Relaxed crystal structures

Pt2SeS (P-4m2), relaxed in r2SCANh:
{"group": "P-4m2", "cell": {"a": 3.578, "c": 6.248}, "sites": [["Pt", "2g", 0, 0.5, 0.2598], ["Se", "1a", 0, 0, 0], ["S", "1d", 0, 0, 0.5]]}

Y2PtSe (P63/mmc), relaxed in r2SCAN:
{"group": "P6_3/mmc", "cell": {"a": 3.937, "c": 14.548}, "sites": [["Y", "4f", "1/3", "2/3", 0.129], ["Pt", "2d", "1/3", "2/3", 0.75], ["Se", "2a", 0, 0, 0]]}
